Relaxed structures: In0.5Ga0.5As/In0.1875Al0.8125As0.75Sb0.25 on InP(001)

Each layer is strained to the substrate's lattice, and an alloy is one quasirandom cell.

A superlattice of the two layers (Al19As42Ga12In17Sb6), relaxed in r2SCAN:
96
Lattice="8.3226 0 0 0 8.3226 0 0 0 35.0561" pbc="T T T"
Ga 0.008 4.223 0.641
Ga 4.148 4.293 0.718
Ga 4.18 8.149 0.698
In 8.298 8.254 0.653
As 2.061 4.213 2.025
As 6.253 4.284 2.053
As 2.177 8.272 2.095
As 6.141 8.182 2.175
In 2.128 2.108 3.58
In 6.202 2.112 3.566
Ga 6.225 6.192 3.61
In 2.093 6.215 3.683
As 0 2.068 5.094
As 4.285 6.134 5.132
As 8.196 6.239 5.056
As 4.17 2.185 5.219
Ga 4.209 4.191 6.637
In 8.286 4.172 6.64
In 4.205 8.293 6.639
In 8.274 8.298 6.652
As 2.192 4.259 8.044
As 6.137 4.156 8.165
As 2.083 8.216 8.162
As 6.235 0.011 8.284
In 2.119 2.114 9.567
Ga 6.199 2.118 9.588
Ga 2.123 6.199 9.55
Ga 6.209 6.211 9.566
As 0.002 6.136 10.865
As 8.215 2.193 10.968
As 4.168 6.241 10.987
As 4.267 2.078 11.09
Ga 4.203 4.188 12.391
Ga 8.273 4.199 12.373
Ga 4.2 8.293 12.413
In 8.291 8.295 12.368
As 2.075 4.153 13.652
As 2.173 0.022 13.781
As 6.238 4.261 13.823
As 6.157 8.229 13.901
In 2.096 2.14 15.315
In 2.106 6.199 15.255
Ga 6.213 6.226 15.316
In 6.224 2.103 15.355
As 8.246 6.224 16.717
As 4.236 6.21 16.795
As 0.016 2.112 16.914
As 4.141 2.12 16.954
Al 0.067 8.262 18.103
Al 8.301 4.241 18.199
Al 4.085 8.281 18.153
Al 4.181 4.217 18.268
As 2.055 4.307 19.549
As 2.056 8.172 19.538
As 6.268 4.286 19.629
Sb 6.259 8.236 19.629
In 2.009 2.078 20.944
Al 2.065 6.234 21.085
In 6.351 2.183 21.178
Al 6.254 6.157 21.22
As 4.119 6.221 22.531
As 0.04 6.225 22.554
As 0.103 2.091 22.74
Sb 4.096 2.087 22.725
Al 0.105 4.205 24.015
Al 0.091 8.275 23.996
Al 4.053 4.313 24.091
Al 4.068 8.161 24.07
As 2.058 4.296 25.485
As 2.059 8.195 25.476
Sb 6.259 8.305 25.55
Sb 6.257 4.18 25.556
In 2.081 2.095 26.931
Al 2.061 6.237 26.964
Al 6.24 2.078 27.156
Al 6.258 6.247 27.156
As 0.06 6.233 28.415
As 4.101 6.24 28.4
As 4.189 2.091 28.534
As 8.293 2.097 28.541
Al 4.139 4.211 29.844
Al 0.107 8.274 29.797
Al 4.049 8.285 29.81
Al 0.02 4.223 29.858
As 2.085 4.263 31.227
As 6.236 4.309 31.18
As 2.067 8.211 31.271
Sb 6.25 8.207 31.251
In 2.029 2.094 32.712
In 6.32 2.206 32.717
Al 2.088 6.208 32.748
Al 6.228 6.123 32.837
As 0.016 6.129 34.133
As 4.14 6.203 34.209
As 0.003 2.183 34.348
Sb 4.183 2.073 34.417
